Relaxed crystal structures

CaCu4Al8 (I4/mmm), relaxed in r2SCAN+rVV10:
{"group": "I4/mmm", "cell": {"a": 8.749, "c": 5.094}, "sites": [["Ca", "2a", 0, 0, 0], ["Cu", "8f", 0.25, 0.25, 0.25], ["Al", "8i", 0.3479, 0, 0], ["Al", "8j", 0.2791, 0.5, 0]]}

CaCu4As2 (R-3m), relaxed in r2SCAN+rVV10:
{"group": "R-3m", "cell": {"a": 4.103, "c": 22.507}, "sites": [["Ca", "3a", 0, 0, 0], ["As", "6c", 0, 0, 0.2527], ["Cu", "6c", 0, 0, 0.4388], ["Cu", "6c", 0, 0, 0.1449]]}

Cu2Al3 (P-3m1), relaxed in r2SCAN+rVV10:
{"group": "P-3m1", "cell": {"a": 4.092, "c": 4.978}, "sites": [["Al", "1a", 0, 0, 0], ["Al", "2d", "1/3", "2/3", 0.6496], ["Cu", "2d", "1/3", "2/3", 0.1593]]}

CuAl3 (P4/mmm), relaxed in r2SCAN+rVV10:
{"group": "P4/mmm", "cell": {"a": 2.769, "c": 7.577}, "sites": [["Cu", "1a", 0, 0, 0], ["Al", "2h", 0.5, 0.5, 0.2228], ["Al", "1b", 0, 0, 0.5]]}

Cu3Ga4Al (P4/mmm), relaxed in r2SCAN+rVV10:
{"group": "P4/mmm", "cell": {"a": 2.801, "c": 14.758}, "sites": [["Al", "1c", 0.5, 0.5, 0], ["Cu", "2g", 0, 0, 0.1127], ["Ga", "2h", 0.5, 0.5, 0.2219], ["Ga", "2h", 0.5, 0.5, 0.3901], ["Cu", "1b", 0, 0, 0.5]]}

CuAg5Al2 (P4/mmm), relaxed in r2SCAN+rVV10:
{"group": "P4/mmm", "cell": {"a": 2.864, "c": 15.302}, "sites": [["Cu", "1a", 0, 0, 0], ["Al", "2h", 0.5, 0.5, 0.1036], ["Ag", "2g", 0, 0, 0.2283], ["Ag", "2h", 0.5, 0.5, 0.3656], ["Ag", "1b", 0, 0, 0.5]]}

CuAg3Al8 (P4/mmm), relaxed in r2SCAN+rVV10:
{"group": "P4/mmm", "cell": {"a": 2.83, "c": 23.423}, "sites": [["Cu", "1a", 0, 0, 0], ["Al", "2h", 0.5, 0.5, 0.0699], ["Al", "2g", 0, 0, 0.1563], ["Al", "2h", 0.5, 0.5, 0.2412], ["Al", "2g", 0, 0, 0.3252], ["Ag", "2h", 0.5, 0.5, 0.4085], ["Ag", "1b", 0, 0, 0.5]]}

CuAg3Al9 (I4mm), relaxed in r2SCAN+rVV10:
{"group": "I4mm", "cell": {"a": 2.832, "c": 50.72}, "sites": [["Cu", "2a", 0, 0, 0], ["Al", "2a", 0.5, 0.5, 0.0317], ["Ag", "2a", 0, 0, 0.0702], ["Ag", "2a", 0.5, 0.5, 0.1122], ["Ag", "2a", 0, 0, 0.1541], ["Al", "2a", 0.5, 0.5, 0.1923], ["Al", "2a", 0, 0, 0.2316], ["Al", "2a", 0.5, 0.5, 0.2709], ["Al", "2a", 0, 0, 0.3099], ["Al", "2a", 0.5, 0.5, 0.3492], ["Al", "2a", 0, 0, 0.3882], ["Al", "2a", 0.5, 0.5, 0.4276], ["Al", "2a", 0, 0, 0.4678]]}

CuAg4Al8 (I4mm), relaxed in r2SCAN+rVV10:
{"group": "I4mm", "cell": {"a": 2.836, "c": 50.809}, "sites": [["Cu", "2a", 0, 0, 0], ["Al", "2a", 0.5, 0.5, 0.0316], ["Ag", "2a", 0, 0, 0.07], ["Ag", "2a", 0.5, 0.5, 0.112], ["Ag", "2a", 0, 0, 0.1531], ["Ag", "2a", 0.5, 0.5, 0.1951], ["Al", "2a", 0, 0, 0.2332], ["Al", "2a", 0.5, 0.5, 0.272], ["Al", "2a", 0, 0, 0.311], ["Al", "2a", 0.5, 0.5, 0.35], ["Al", "2a", 0, 0, 0.3888], ["Al", "2a", 0.5, 0.5, 0.428], ["Al", "2a", 0, 0, 0.4679]]}
